Relaxed structures: P63/mmc Ti2InN(0001) on Fm-3m TiC(100)

8 cells of Ti2InN(0001) on 7 of TiC(100), with [11-20] along [011]; the film is strained by +0.8% and −0.2% in the plane and −0.1% along its normal. The learned potential PET-MAD placed the film on the substrate, for up to three pairs of terminations. DFT then relaxed up to 6 Å on each side of the interface, with the rest of the substrate held and the rest of the film rigid, and the same atoms of each slab alone.

The interface (42 C, 16 In, 16 N and 74 Ti atoms), relaxed in r2SCAN+rVV10:
148
Lattice="3.0589 0 0 0 21.4123 0 0 0 38.4" pbc="T T F"
C 3.058 0 6.898
C 3.058 3.059 6.898
C 3.058 6.118 6.898
C 3.058 9.177 6.898
C 3.058 12.236 6.898
C 3.058 15.294 6.898
C 3.058 18.353 6.898
Ti 1.528 1.53 6.999
Ti 1.528 4.589 6.999
Ti 1.528 7.648 6.999
Ti 1.528 10.707 6.999
Ti 1.528 13.766 6.999
Ti 1.528 16.825 6.999
Ti 1.528 19.884 6.999
Ti 3.058 0.002 9.088
C 1.528 1.529 9.072
Ti 3.058 3.061 9.088
C 1.528 4.588 9.072
Ti 3.058 6.12 9.088
C 1.528 7.647 9.072
Ti 3.058 9.178 9.088
C 1.528 10.706 9.072
Ti 3.058 12.237 9.088
C 1.528 13.764 9.072
Ti 3.058 15.296 9.088
C 1.528 16.823 9.072
Ti 3.058 18.355 9.088
C 1.528 19.882 9.072
C 3.059 -0.001 11.225
Ti 1.528 1.532 11.233
C 3.059 3.058 11.225
Ti 1.528 4.591 11.233
C 3.059 6.117 11.225
Ti 1.528 7.649 11.233
C 3.059 9.176 11.225
Ti 1.528 10.708 11.233
C 3.059 12.235 11.225
Ti 1.528 13.767 11.233
C 3.059 15.294 11.225
Ti 1.528 16.826 11.233
C 3.059 18.353 11.225
Ti 1.528 19.885 11.233
Ti 3.058 9.195 13.348
C 1.529 1.522 13.443
Ti 3.058 3.066 13.38
C 1.529 4.59 13.391
Ti 3.058 6.109 13.352
C 1.529 7.654 13.387
C 1.529 10.705 13.381
Ti 3.058 12.227 13.359
C 1.529 13.762 13.393
Ti 3.058 15.301 13.365
C 1.529 16.826 13.398
Ti 3.058 18.354 13.391
C 1.529 19.893 13.449
Ti 3.058 21.41 13.39
Ti 1.529 7.67 15.417
Ti 1.529 1.539 15.515
Ti 1.529 4.627 15.505
C 0 6.17 15.534
Ti 1.529 10.7 15.498
C 0 12.232 15.545
Ti 1.529 13.741 15.459
C 0 15.256 15.539
Ti 1.529 16.795 15.516
C 0 3.07 15.588
C 0 9.17 15.555
C 0 18.353 15.603
Ti 1.529 19.89 15.55
C 0 0.012 15.703
Ti 0 3.25 17.611
Ti 0 6.179 17.578
Ti 0 9.241 17.607
Ti 0 12.189 17.582
Ti 0 15.226 17.578
Ti 0 18.198 17.627
C 1.529 4.693 17.714
C 1.53 10.68 17.728
C 1.529 16.728 17.739
Ti 0 0.012 17.826
C 1.53 13.716 18.074
C 1.529 7.591 18.308
C 1.53 19.86 18.337
C 1.53 1.61 18.452
Ti 1.53 5.276 19.873
Ti 0 7.953 19.948
Ti 1.53 10.72 19.884
Ti 0.001 13.583 19.916
Ti 1.53 16.261 19.86
Ti 0.001 2.437 20.006
Ti 0.001 19.086 20.008
Ti 1.53 0.044 20.105
N 0.001 11.671 21.035
N 1.53 3.529 21.087
N 0 6.204 21.078
N 1.53 8.946 21.082
N 1.53 14.414 21.077
N 0.001 17.11 21.054
N 0.001 0.895 21.297
N 1.53 19.72 21.276
Ti 1.53 12.552 22.139
Ti 0.001 4.457 22.168
Ti 1.53 7.121 22.177
Ti 0.001 9.847 22.16
Ti 0.001 15.272 22.168
Ti 1.53 17.897 22.209
Ti 1.53 1.851 22.306
Ti 0.001 20.564 22.329
In 1.53 0.057 24.593
In 0 2.733 24.593
In 1.53 5.41 24.593
In 0 8.086 24.593
In 1.53 10.763 24.593
In 0 13.439 24.593
In 1.53 16.116 24.593
In 0 18.792 24.593
Ti 1.531 1.838 26.946
Ti 0.002 4.514 26.946
Ti 1.531 7.191 26.946
Ti 0.002 9.867 26.946
Ti 1.531 12.544 26.946
Ti 0.002 15.22 26.946
Ti 1.531 17.897 26.946
Ti 0.002 20.574 26.946
N 0.002 0.945 28.041
N 1.531 3.621 28.041
N 0.002 6.298 28.041
N 1.531 8.974 28.041
N 0.002 11.651 28.041
N 1.531 14.328 28.041
N 0.002 17.004 28.041
N 1.531 19.681 28.041
Ti 1.533 0.05 29.145
Ti 0.004 2.726 29.145
Ti 1.533 5.403 29.145
Ti 0.004 8.079 29.145
Ti 1.533 10.756 29.145
Ti 0.004 13.432 29.145
Ti 1.533 16.109 29.145
Ti 0.004 18.785 29.145
In 1.544 1.836 31.604
In 0.014 4.512 31.604
In 1.544 7.189 31.604
In 0.014 9.865 31.604
In 1.544 12.542 31.604
In 0.014 15.218 31.604
In 1.544 17.895 31.604
In 0.014 20.571 31.604

The strained slab of P63/mmc Ti2InN(0001) alone (16 In, 16 N and 32 Ti atoms), relaxed in r2SCAN+rVV10:
64
Lattice="3.0589 0 0 0 21.4123 0 0 0 25.6" pbc="T T F"
Ti 1.53 0.053 6.978
Ti 0.001 2.73 6.978
Ti 1.53 5.406 6.978
Ti 0.001 8.083 6.978
Ti 1.53 10.759 6.978
Ti 0.001 13.436 6.978
Ti 1.53 16.112 6.978
Ti 0.001 18.789 6.978
N 0.001 0.947 8.07
N 1.53 3.623 8.07
N 0.001 6.3 8.07
N 1.53 8.976 8.07
N 0.001 11.653 8.07
N 1.53 14.33 8.07
N 0.001 17.006 8.07
N 1.53 19.683 8.07
Ti 1.53 1.839 9.176
Ti 0.001 4.516 9.176
Ti 1.53 7.192 9.176
Ti 0.001 9.869 9.176
Ti 1.53 12.546 9.176
Ti 0.001 15.222 9.176
Ti 1.53 17.899 9.176
Ti 0.001 20.575 9.176
In 1.53 0.061 11.559
In 0 2.737 11.559
In 1.53 5.414 11.559
In 0 8.09 11.559
In 1.53 10.767 11.559
In 0 13.443 11.559
In 1.53 16.12 11.559
In 0 18.797 11.559
Ti 1.531 1.842 13.912
Ti 0.002 4.519 13.912
Ti 1.531 7.195 13.912
Ti 0.002 9.872 13.912
Ti 1.531 12.548 13.912
Ti 0.002 15.225 13.912
Ti 1.531 17.901 13.912
Ti 0.002 20.578 13.912
N 0.002 0.949 15.007
N 1.531 3.626 15.007
N 0.002 6.302 15.007
N 1.531 8.979 15.007
N 0.002 11.655 15.007
N 1.531 14.332 15.007
N 0.002 17.008 15.007
N 1.531 19.685 15.007
Ti 1.533 0.054 16.112
Ti 0.004 2.731 16.112
Ti 1.533 5.407 16.112
Ti 0.004 8.084 16.112
Ti 1.533 10.76 16.112
Ti 0.004 13.437 16.112
Ti 1.533 16.113 16.112
Ti 0.004 18.79 16.112
In 1.544 1.84 18.57
In 0.014 4.516 18.57
In 1.544 7.193 18.57
In 0.014 9.87 18.57
In 1.544 12.546 18.57
In 0.014 15.223 18.57
In 1.544 17.899 18.57
In 0.014 20.576 18.57
